Relaxed structures: Pnma Mg2SiO4(010) on P63/m Ca5P3O12F(10-11)

2 cells of Mg2SiO4(010) on 1 of Ca5P3O12F(10-11), with [001] along [1-210]; the film is strained by +4.7% and −1.7% in the plane and −0.7% along its normal. The learned potential PET-MAD placed the film on the substrate, for up to three pairs of terminations. DFT then relaxed up to 6 Å on each side of the interface, with the rest of the substrate held and the rest of the film rigid, and the same atoms of each slab alone.

The interface (40 Ca, 8 F, 56 Mg, 208 O, 24 P and 28 Si atoms), relaxed in r2SCAN+rVV10:
364
Lattice="9.3198 0 0 4.6599 10.5923 0 0 0 56" pbc="T T F"
O 0.753 0.372 6.669
Ca 13.189 9.45 7.445
O 7.757 10.393 7.611
O 9.152 5.101 7.747
O 7.36 7.014 7.798
F 4.15 7.114 7.837
P 1.671 0.177 7.884
Ca 9.13 2.871 8.042
O 7.941 0.847 8.503
Ca 11.486 6.136 8.507
P 8.387 6.194 8.541
O 5.379 1.005 8.582
O 1.603 1.491 8.743
O 6.857 3.054 8.752
O 5.622 9.681 8.79
O 11.657 8.702 8.879
Ca 9.26 9.432 8.956
P 6.693 1.566 9.1
O 9.549 7.122 9.052
O 2.019 4.142 9.608
Ca 5.871 7.463 9.559
Ca 3.616 2.227 9.723
O 7.709 5.693 9.852
O 9.179 3.078 10.39
P 11.913 8.411 10.383
Ca 9.354 0.663 10.566
O 6.772 1.426 10.643
O 12.082 6.883 10.564
O 7.64 8.571 10.59
P 10.523 3.676 10.844
O 3.859 0.285 10.886
F 4.713 3.876 10.916
O 13.168 9.105 10.916
Ca 7.016 3.852 11.017
O 10.635 8.87 11.092
Ca 9.238 6.992 11.449
O 2.024 2.558 11.507
P 7.714 9.752 11.575
O 10.301 4.849 11.813
O 5.466 6.738 11.84
O 6.328 10.266 11.983
Ca 3.49 5.33 12.261
Ca 5.874 0.153 12.406
O 7.654 5.851 12.726
O 8.437 0.651 12.808
O 8.529 9.314 12.792
O 7.443 2.953 13.141
P 6.237 6.295 13.104
Ca 4.66 9.058 13.196
Ca 2.377 1.578 13.596
F 4.66 1.624 13.635
O 5.451 5.144 13.749
O 10.103 7.016 13.716
P 8.233 1.809 13.792
O 3.316 7.119 13.805
O 2.668 3.997 14.028
O 11.312 9.224 13.969
Ca 9.32 4.787 14.067
O 6.27 7.47 14.103
O 9.586 2.374 14.273
P 11.317 7.729 14.323
Ca 5.749 3.153 14.935
Ca 8.23 8.465 14.948
O 6.537 10.268 14.856
O 7.443 1.351 15.027
P 2.663 3.889 15.56
O 4.394 9.244 15.61
O 7.71 4.148 15.78
Ca 4.66 6.831 15.816
O 2.668 2.394 15.914
O 11.312 7.621 15.855
O 10.664 4.499 16.079
O 8.529 6.474 16.134
P 5.746 9.81 16.091
O 3.877 4.603 16.167
F 9.32 9.995 16.248
Ca 11.603 10.041 16.287
Ca 9.32 2.56 16.687
O 6.537 8.665 16.742
P 7.743 5.323 16.779
O 0.882 0.376 17.075
O 5.451 2.304 17.091
O 6.325 5.768 17.157
Ca 3.466 0.886 17.509
Ca 10.513 6.29 17.601
O 7.655 1.409 17.953
O 8.529 4.872 18.019
O 3.778 6.801 18.035
P 6.237 1.853 18.331
Ca 4.66 4.616 18.422
O 12.103 9.103 18.368
Ca 7.037 7.728 18.823
O 10.103 2.573 18.943
F 9.32 7.774 18.862
O 5.451 0.702 18.976
O 3.316 2.677 19.031
P 3.574 7.959 19.019
O 11.312 4.782 19.196
Ca 9.32 0.345 19.294
O 6.27 3.028 19.33
O 7.328 10.147 19.255
P 1.997 3.287 19.549
O 4.926 8.524 19.499
O 6.537 5.825 20.083
Ca 8.23 4.023 20.175
Ca 10.409 9.303 20.162
O 12.103 7.501 20.253
O 4.394 4.802 20.837
P 7.323 10.04 20.787
Ca 4.66 2.389 21.043
O 12.37 10.298 21.007
O 1.992 3.179 21.082
O 7.328 8.545 21.141
O 1.344 0.057 21.305
P 5.746 5.368 21.318
O 3.877 0.161 21.394
O 8.529 2.032 21.36
F 9.32 5.553 21.475
Ca 11.603 5.598 21.514
Ca 4.66 8.71 21.914
P 7.743 0.881 22.006
O 6.537 4.223 21.969
O 5.542 6.526 22.302
O 6.316 1.321 22.426
O 10.102 8.658 22.519
Ca 1.193 1.831 22.821
Ca 8.146 7.075 22.806
O 3.779 2.291 23.158
O 12.318 7.6 23.162
O 8.52 0.485 23.274
O 3.013 4.731 23.489
Ca 4.583 0.038 23.665
P 10.968 8.089 23.68
Ca 7.11 3.244 23.934
F 9.348 3.387 24.027
O 5.551 8.574 23.978
P 3.575 3.454 24.139
O 2.171 0.205 24.248
O 10.167 6.893 24.245
O 7.476 5.535 24.372
Ca 4.675 6.445 24.447
O 7.925 8.628 24.693
O 4.942 3.813 24.763
O 11.058 9.166 24.788
P 6.563 9.36 24.78
O 2.473 2.985 25.116
Ca 10.503 4.927 25.367
P 7.484 5.463 25.909
O 3.278 5.561 26.074
O 4.526 0.013 26.158
O 6.052 9.573 26.223
O 7.419 3.945 26.263
Ca 2.066 1.185 26.391
O 6.209 6.193 26.384
Ca 9.492 8.23 26.429
O 8.719 6.066 26.547
Ca 12.664 10.083 26.527
O 3.922 7.892 26.558
O 6.536 1.38 26.893
O 4.143 2.28 27.027
Ca 5.012 4.364 27.096
P 3.171 6.675 27.148
P 5.071 1.029 27.157
F 9.244 1.504 27.216
O 11.045 6.953 27.41
Mg 7.823 2.716 28.018
Ca 5.803 7.893 27.993
O 4.072 6.151 28.313
O 2.228 3.837 28.543
O 4.751 0.645 28.601
O 11.955 9.65 28.669
O 6.627 4.256 28.807
O 7.096 9.619 28.815
Mg 3.5 2.23 28.875
O 9.092 3.465 29.734
Si 10.703 3.364 29.836
O 7.194 7.187 29.847
O 6.811 1.918 29.9
Si 12.428 8.743 29.94
O 1.973 1.792 30.027
Si 7.818 8.74 29.986
O 4.743 8.75 29.972
O 9.4 8.783 30.036
O 4.486 3.373 30.088
Si 6.102 3.385 30.079
Mg 3.315 5.432 30.082
O 11.849 7.238 30.128
Mg 10.507 10.582 30.091
Mg 7.973 5.333 30.156
Mg 5.848 10.489 30.252
O 2.044 4.118 31.16
O 11.745 9.487 31.269
Mg 8.124 2.348 31.385
O 6.832 4.068 31.372
Mg 5.763 7.653 31.381
Mg 10.426 7.721 31.379
O 7.067 9.307 31.367
Mg 3.351 2.475 31.564
O 4.696 0.74 31.655
O 9.371 0.676 31.681
O 4.493 5.924 31.674
O 9.124 5.97 31.659
O 7.021 1.441 32.93
O 9.4 2.933 32.909
Mg 10.422 4.781 32.933
Si 3.772 6.698 32.94
O 6.829 6.709 32.924
O 11.482 6.686 32.947
O 4.452 8.207 32.919
Mg 12.727 10.036 32.935
Si 0.748 1.419 32.966
O 2.355 1.434 32.962
Si 5.412 1.429 32.954
O 4.727 2.95 32.977
Mg 5.772 4.773 32.992
Si 8.44 6.716 32.954
O 9.132 8.218 32.952
Mg 8.109 10.029 32.959
O 4.719 0.698 34.253
O 9.379 0.698 34.253
O 4.469 5.993 34.254
O 9.129 5.993 34.254
Mg 3.431 2.408 34.429
Mg 8.09 2.408 34.429
Mg 5.758 7.704 34.428
Mg 10.418 7.704 34.428
O 2.14 4.121 34.603
O 6.8 4.121 34.603
O 7.049 9.418 34.603
O 11.709 9.418 34.603
Mg 1.079 0.048 35.903
Mg 5.739 0.048 35.903
O 2.109 1.892 35.904
O 6.769 1.892 35.904
O 4.495 3.398 35.903
Si 6.101 3.408 35.903
O 9.155 3.398 35.903
Si 10.761 3.408 35.903
Mg 3.451 5.343 35.903
Mg 8.111 5.343 35.903
O 7.08 7.188 35.904
O 11.74 7.188 35.904
O 4.693 8.694 35.903
Si 7.747 8.704 35.902
O 9.353 8.694 35.903
Si 12.407 8.704 35.902
O 2.139 4.121 37.204
O 6.799 4.121 37.204
O 7.049 9.418 37.203
O 11.709 9.418 37.203
Mg 3.429 2.409 37.378
Mg 8.089 2.409 37.378
Mg 5.759 7.707 37.379
Mg 10.419 7.707 37.379
O 4.719 0.698 37.552
O 9.379 0.698 37.552
O 4.469 5.993 37.552
O 9.129 5.993 37.552
Si 0.758 1.411 38.852
O 2.364 1.421 38.852
Si 5.418 1.411 38.852
O 7.024 1.421 38.852
O 4.75 2.927 38.852
O 9.41 2.927 38.852
Mg 5.78 4.77 38.852
Mg 10.44 4.77 38.852
Si 3.77 6.706 38.853
O 6.824 6.717 38.853
Si 8.43 6.706 38.853
O 11.484 6.717 38.853
O 4.438 8.222 38.853
O 9.098 8.222 38.853
Mg 8.068 10.067 38.853
Mg 12.728 10.067 38.853
O 4.719 0.698 40.152
O 9.379 0.698 40.152
O 4.469 5.993 40.153
O 9.129 5.993 40.153
Mg 3.431 2.408 40.328
Mg 8.09 2.408 40.328
Mg 5.758 7.704 40.328
Mg 10.418 7.704 40.328
O 2.14 4.121 40.502
O 6.8 4.121 40.502
O 7.049 9.418 40.502
O 11.709 9.418 40.502
Mg 1.079 0.048 41.802
Mg 5.739 0.048 41.802
O 2.109 1.892 41.803
O 6.769 1.892 41.803
O 4.495 3.398 41.802
Si 6.101 3.408 41.802
O 9.155 3.398 41.802
Si 10.761 3.408 41.802
Mg 3.451 5.343 41.802
Mg 8.111 5.343 41.802
O 7.08 7.188 41.803
O 11.74 7.188 41.803
O 4.693 8.694 41.802
Si 7.747 8.704 41.801
O 9.353 8.694 41.802
Si 12.407 8.704 41.801
O 2.139 4.121 43.103
O 6.799 4.121 43.103
O 7.049 9.418 43.102
O 11.709 9.418 43.102
Mg 3.429 2.409 43.276
Mg 8.089 2.409 43.276
Mg 5.759 7.707 43.278
Mg 10.419 7.707 43.278
O 4.719 0.698 43.45
O 9.379 0.698 43.45
O 4.469 5.993 43.451
O 9.129 5.993 43.451
Si 0.742 1.427 44.738
Si 5.402 1.427 44.738
O 2.344 1.47 44.709
O 7.004 1.47 44.709
Mg 8.117 10.005 44.748
Mg 12.777 10.005 44.748
O 4.724 2.949 44.784
O 9.384 2.949 44.784
Mg 5.766 4.762 44.814
Mg 10.426 4.762 44.814
Si 3.793 6.712 44.767
O 6.839 6.664 44.824
Si 8.453 6.712 44.767
O 11.499 6.664 44.824
O 4.494 8.197 44.768
O 9.154 8.197 44.768
O 4.646 0.653 45.961
O 9.306 0.653 45.961
O 4.467 5.931 46.054
O 9.127 5.931 46.054
Mg 3.378 2.393 46.228
Mg 8.038 2.393 46.228
O 7.125 9.312 46.34
O 11.785 9.312 46.34
Mg 5.843 7.689 46.406
Mg 10.503 7.689 46.406
O 1.96 4.186 46.735
O 6.62 4.186 46.735
Mg 5.862 10.486 47.338
Mg 10.522 10.486 47.338
O 1.929 1.715 47.411
O 6.589 1.715 47.411
Mg 3.245 5.472 47.546
Mg 7.905 5.472 47.546
O 4.833 8.841 47.667
O 9.493 8.841 47.667
Si 7.899 8.876 47.785
Si 12.559 8.876 47.785
O 4.342 3.078 47.868
O 9.002 3.078 47.868
Si 5.963 3.17 47.898
Si 10.623 3.17 47.898
O 7.311 7.326 47.904
O 11.971 7.326 47.904
O 7.476 10.171 48.735
O 12.136 10.171 48.735
Mg 3.086 1.653 48.995
Mg 7.746 1.653 48.995
O 1.98 3.304 49.342
O 6.64 3.304 49.342

The strained slab of Pnma Mg2SiO4(010) alone (56 Mg, 112 O and 28 Si atoms), relaxed in r2SCAN+rVV10:
196
Lattice="9.3198 0 0 4.6599 10.5923 0 0 0 34.56" pbc="T T F"
O 1.839 2.757 6.611
Mg 2.769 1.103 6.946
Mg 7.888 1.344 7.373
O 6.82 4.32 7.41
O 7.3 9.866 7.428
O 12.103 10.056 7.572
Si 1.363 2.898 8.153
O 9.091 2.547 8.296
O 11.973 7.259 8.443
O 6.419 1.859 8.485
Si 6.042 3.494 8.524
O 7.269 7.264 8.482
Si 7.864 8.777 8.525
O 4.434 3.615 8.627
O 9.463 8.842 8.603
Si 12.543 8.797 8.571
Mg 7.841 5.436 8.708
O 4.813 8.815 8.703
O 2.177 1.563 8.766
Mg 3.349 5.368 8.754
Mg 10.508 10.497 8.923
Mg 5.869 10.429 9.03
O 1.832 4.119 9.139
O 6.84 4.017 9.922
Mg 5.837 7.647 9.936
Mg 10.476 7.638 9.874
Mg 3.486 2.395 9.963
O 7.156 9.307 9.964
O 11.749 9.308 9.969
Mg 8.069 2.397 10.051
O 9.13 5.931 10.246
O 9.34 0.643 10.349
O 4.701 0.687 10.31
O 4.511 5.94 10.273
O 7.023 1.439 11.535
O 2.373 1.475 11.548
O 4.727 2.945 11.546
O 9.417 2.946 11.513
Mg 5.8 4.747 11.55
O 11.508 6.622 11.477
Si 3.803 6.699 11.546
O 6.849 6.693 11.52
Si 8.46 6.713 11.534
O 9.174 8.196 11.532
Si 0.77 1.425 11.573
Si 5.415 1.437 11.573
Mg 10.368 4.779 11.574
O 4.48 8.2 11.552
Mg 8.137 10.012 11.562
Mg 12.772 10.004 11.567
O 4.732 0.694 12.856
O 9.392 0.694 12.856
O 4.482 5.989 12.856
O 9.142 5.989 12.856
Mg 3.443 2.405 13.032
Mg 8.103 2.405 13.032
Mg 5.771 7.701 13.031
Mg 10.431 7.701 13.031
O 2.153 4.117 13.206
O 6.813 4.117 13.206
O 7.062 9.415 13.206
O 11.722 9.415 13.206
Mg 1.092 0.044 14.505
Mg 5.752 0.044 14.505
O 2.121 1.888 14.507
O 6.781 1.888 14.507
O 4.508 3.395 14.506
Si 6.114 3.404 14.505
O 9.168 3.395 14.506
Si 10.774 3.404 14.505
Mg 3.464 5.34 14.506
Mg 8.124 5.34 14.506
O 7.093 7.184 14.506
O 11.753 7.184 14.506
O 4.706 8.691 14.505
Si 7.76 8.7 14.505
O 9.366 8.691 14.505
Si 12.42 8.7 14.505
O 2.152 4.117 15.806
O 6.812 4.117 15.806
O 7.062 9.414 15.806
O 11.722 9.414 15.806
Mg 3.441 2.406 15.98
Mg 8.101 2.406 15.98
Mg 5.772 7.704 15.981
Mg 10.432 7.704 15.981
O 4.732 0.694 16.154
O 9.392 0.694 16.154
O 4.481 5.99 16.155
O 9.141 5.99 16.155
Si 0.77 1.407 17.455
O 2.376 1.417 17.455
Si 5.43 1.407 17.455
O 7.036 1.417 17.455
O 4.762 2.923 17.454
O 9.422 2.923 17.454
Mg 5.793 4.766 17.455
Mg 10.453 4.766 17.455
Si 3.783 6.703 17.456
O 6.837 6.713 17.456
Si 8.443 6.703 17.456
O 11.497 6.713 17.456
O 4.45 8.219 17.455
O 9.11 8.219 17.455
Mg 8.081 10.063 17.455
Mg 12.741 10.063 17.455
O 4.732 0.694 18.755
O 9.392 0.694 18.755
O 4.482 5.989 18.755
O 9.142 5.989 18.755
Mg 3.443 2.405 18.931
Mg 8.103 2.405 18.931
Mg 5.771 7.701 18.93
Mg 10.431 7.701 18.93
O 2.153 4.117 19.105
O 6.813 4.117 19.105
O 7.062 9.415 19.105
O 11.722 9.415 19.105
Mg 1.092 0.044 20.404
Mg 5.752 0.044 20.404
O 2.121 1.888 20.405
O 6.781 1.888 20.405
O 4.508 3.395 20.405
Si 6.114 3.404 20.404
O 9.168 3.395 20.405
Si 10.774 3.404 20.404
Mg 3.464 5.34 20.405
Mg 8.124 5.34 20.405
O 7.093 7.184 20.405
O 11.753 7.184 20.405
O 4.706 8.691 20.404
Si 7.76 8.7 20.404
O 9.366 8.691 20.404
Si 12.42 8.7 20.404
O 2.152 4.117 21.705
O 6.812 4.117 21.705
O 7.062 9.414 21.705
O 11.722 9.414 21.705
Mg 3.441 2.406 21.879
Mg 8.101 2.406 21.879
Mg 5.772 7.704 21.88
Mg 10.432 7.704 21.88
O 4.732 0.694 22.053
O 9.392 0.694 22.053
O 4.481 5.99 22.054
O 9.141 5.99 22.054
Si 0.754 1.424 23.341
Si 5.414 1.424 23.341
O 2.357 1.466 23.311
O 7.017 1.466 23.311
O 4.737 2.946 23.386
O 9.397 2.946 23.386
Mg 5.779 4.759 23.417
Mg 10.439 4.759 23.417
Si 3.805 6.708 23.369
O 6.851 6.66 23.427
Si 8.465 6.708 23.369
O 11.511 6.66 23.427
O 4.506 8.194 23.371
O 9.166 8.194 23.371
Mg 8.13 10.002 23.351
Mg 12.79 10.002 23.351
O 4.658 0.65 24.564
O 9.318 0.65 24.564
O 4.479 5.928 24.656
O 9.139 5.928 24.656
Mg 3.39 2.39 24.83
Mg 8.05 2.39 24.83
O 7.138 9.309 24.943
O 11.798 9.309 24.943
Mg 5.856 7.686 25.009
Mg 10.515 7.686 25.009
O 1.973 4.182 25.338
O 6.633 4.182 25.338
Mg 5.875 10.482 25.941
Mg 10.535 10.482 25.941
O 1.942 1.711 26.014
O 6.601 1.711 26.014
Mg 3.258 5.468 26.149
Mg 7.918 5.468 26.149
O 4.846 8.838 26.269
O 9.506 8.838 26.269
Si 7.912 8.872 26.388
Si 12.571 8.872 26.388
O 4.355 3.074 26.47
O 9.014 3.074 26.47
Si 5.976 3.166 26.501
Si 10.636 3.166 26.501
O 7.323 7.322 26.507
O 11.983 7.322 26.507
O 7.488 10.167 27.338
O 12.148 10.167 27.338
Mg 3.099 1.649 27.597
Mg 7.759 1.649 27.597
O 1.993 3.3 27.945
O 6.653 3.3 27.945
